Relaxed structures from a DFT study of an ordered monolayer of the carboxylic acid C13H26O2 (R-COOH → RCOO* + H*, R = dodecyl, H* on a surface anion) on bare anatase TiO2(101)

They can include metastable forms, forms that only their symmetry keeps from distorting, and reference structures, such as a clean host or a free molecule. Many lattices were held, and may come from another functional. Learned potentials proposed many of the starting structures, and made any amorphous part.

A slab (13 C, 26 H, 34 O and 16 Ti atoms), relaxed in rev-vdW-DF2 with the first 12 atoms held:
89
Lattice="1.8875 5.1237 0 -7.5501 0 0 0 0 48" pbc="T T F"
O -3.777 1.525 1
O -0.002 1.525 1
O -5.664 3.627 1.66
O -1.889 3.627 1.66
Ti -3.776 3.12 1.878
Ti -0.001 3.12 1.878
Ti -3.777 0.345 2.408
Ti -0.002 0.345 2.408
O -3.777 5.083 2.402
O -0.002 5.083 2.402
O -3.776 2.171 3.378
O -0.001 2.171 3.378
O -5.666 5.034 4.478
O -1.889 5.036 4.469
Ti -3.779 1.663 5.338
Ti -0.003 1.652 5.336
O -5.666 2.069 5.393
O -1.888 2.068 5.392
O -3.778 3.565 5.977
O -0.002 3.567 5.98
Ti -1.887 3.951 6.031
Ti -5.667 3.944 6.055
O -3.784 0.62 6.885
O 0.005 0.616 6.892
O -5.663 3.521 8.036
O -1.893 3.532 8.009
Ti -3.776 0.205 8.862
Ti 0 0.185 8.857
O -5.665 0.582 8.941
O -1.886 0.59 8.912
O -3.777 2.078 9.52
O 0 2.077 9.521
Ti -5.668 2.468 9.623
Ti -1.884 2.488 9.554
O -5.669 4.251 10.435
O -1.876 4.25 10.419
O -1.895 2.014 11.509
O -5.663 2.008 11.59
Ti -5.658 3.849 12.445
O -3.771 4.266 12.447
Ti -1.884 3.851 12.465
O 0.001 4.219 12.469
Ti -1.89 1.073 13.02
O -3.751 0.56 13.247
O -0.021 0.572 13.235
Ti -5.671 1.029 13.166
O -1.902 2.678 13.914
O -5.628 2.755 13.959
O -5.649 0.304 15.182
H -5.343 2.586 15.412
C -5.386 0.874 16.265
O -5.206 2.173 16.368
H -2.685 3.45 16.439
H -1.397 4.343 17.265
C -2.439 3.987 17.37
C -5.271 0.067 17.522
H -1.883 1.268 17.545
H -4.399 4.811 17.738
H -4.973 0.721 18.356
H -0.608 2.115 18.432
C -1.672 1.81 18.488
C -2.56 3.051 18.57
H -3.617 2.733 18.658
H 0.75 4.197 18.735
H -2.327 3.603 19.502
H -2.939 0.562 19.719
C -1.878 0.877 19.683
C 0.903 4.762 19.677
H -5.587 5.079 19.675
H -6.176 2.03 19.925
H -1.702 1.442 20.618
H -4.934 2.91 20.823
C -5.996 2.596 20.86
H -0.401 3.523 20.882
C 0.661 3.836 20.869
H -3.642 4.982 21.091
H 0.821 4.4 21.809
C -5.327 0.423 22.023
H -4.263 0.724 21.971
H 0.278 1.369 22.105
C -6.208 1.672 22.058
H -2.947 2.794 22.257
H -6.011 2.232 22.993
C -2.759 3.376 23.176
H -1.69 3.647 23.181
C -3.643 4.622 23.224
H -4.706 4.323 23.275
H -2.942 2.712 24.035
H -5.328 0.063 24.152

A slab (13 C, 26 H, 34 O and 16 Ti atoms), relaxed in rev-vdW-DF2 with the first 12 atoms held:
89
Lattice="1.8875 5.1237 0 -7.5501 0 0 0 0 48" pbc="T T F"
O -3.777 1.525 1
O -0.002 1.525 1
O -5.664 3.627 1.66
O -1.889 3.627 1.66
Ti -3.776 3.12 1.878
Ti -0.001 3.12 1.878
Ti -3.777 0.345 2.408
Ti -0.002 0.345 2.408
O -3.777 5.083 2.402
O -0.002 5.083 2.402
O -3.776 2.171 3.378
O -0.001 2.171 3.378
O -5.667 5.032 4.487
O -1.887 5.036 4.476
Ti 0.002 1.644 5.335
Ti -3.784 1.663 5.31
O -5.665 2.069 5.399
O -1.89 2.074 5.389
O -3.78 3.568 5.973
O 0.001 3.564 6.003
Ti -5.666 3.943 6.088
Ti -1.887 3.926 6.06
O -3.777 0.641 6.882
O -0.006 0.63 6.895
O -1.917 3.554 8.023
O -5.634 3.558 8.067
Ti -3.797 0.267 8.781
Ti 0.009 0.217 8.865
O -5.664 0.643 8.945
O -1.895 0.628 8.926
O 0.002 2.13 9.484
O -3.781 2.097 9.609
Ti -1.876 2.473 9.616
Ti -5.671 2.519 9.706
O -1.905 4.31 10.365
O -5.672 4.333 10.462
O -5.809 2.141 11.636
O -1.737 2.161 11.592
Ti -1.932 4.086 12.234
Ti -5.673 3.94 12.508
O -3.796 4.335 12.494
O -0.012 4.39 12.548
O -3.794 0.828 12.713
Ti -1.916 1.131 13.151
Ti -5.669 1.173 13.272
O -0.01 0.69 13.363
O -1.955 2.995 13.942
O -5.616 2.849 14.009
H -2.739 3.129 14.514
O -2.652 0.75 15.015
O -4.886 0.368 15.086
C -3.696 0.204 15.524
H 0.323 3.745 15.932
H -2.164 3.512 16.598
C -1.562 4.429 16.723
C -0.075 4.116 16.892
H 0.464 5.06 17.093
H -5.329 2.718 17.157
H -1.98 4.934 17.614
H -0.167 2.117 17.731
C 0.265 3.106 17.985
C -5.767 2.983 18.14
H -3.289 1.801 18.433
H -5.355 3.98 18.395
H -5.653 0.957 18.892
H -0.186 3.405 18.951
C -5.316 1.97 19.19
C -3.801 1.965 19.403
H -1.335 0.651 19.622
H -3.477 2.97 19.739
H -1.805 5.041 20.095
H -5.818 2.183 20.153
C -3.333 0.917 20.413
C -1.816 0.868 20.596
H -5.043 4.663 20.817
H -1.449 1.869 20.899
H 0.138 3.957 21.333
H -3.816 1.11 21.39
C 0.522 4.955 21.627
C -5.511 4.882 21.797
H -3.037 3.561 22.038
H -7.015 0.753 22.099
H -5.43 2.842 22.505
H -1.835 0.061 22.603
C -5.059 3.836 22.817
C -3.541 3.788 22.992
H -3.152 4.758 23.346
H -3.238 3.02 23.722
H -5.539 4.048 23.791
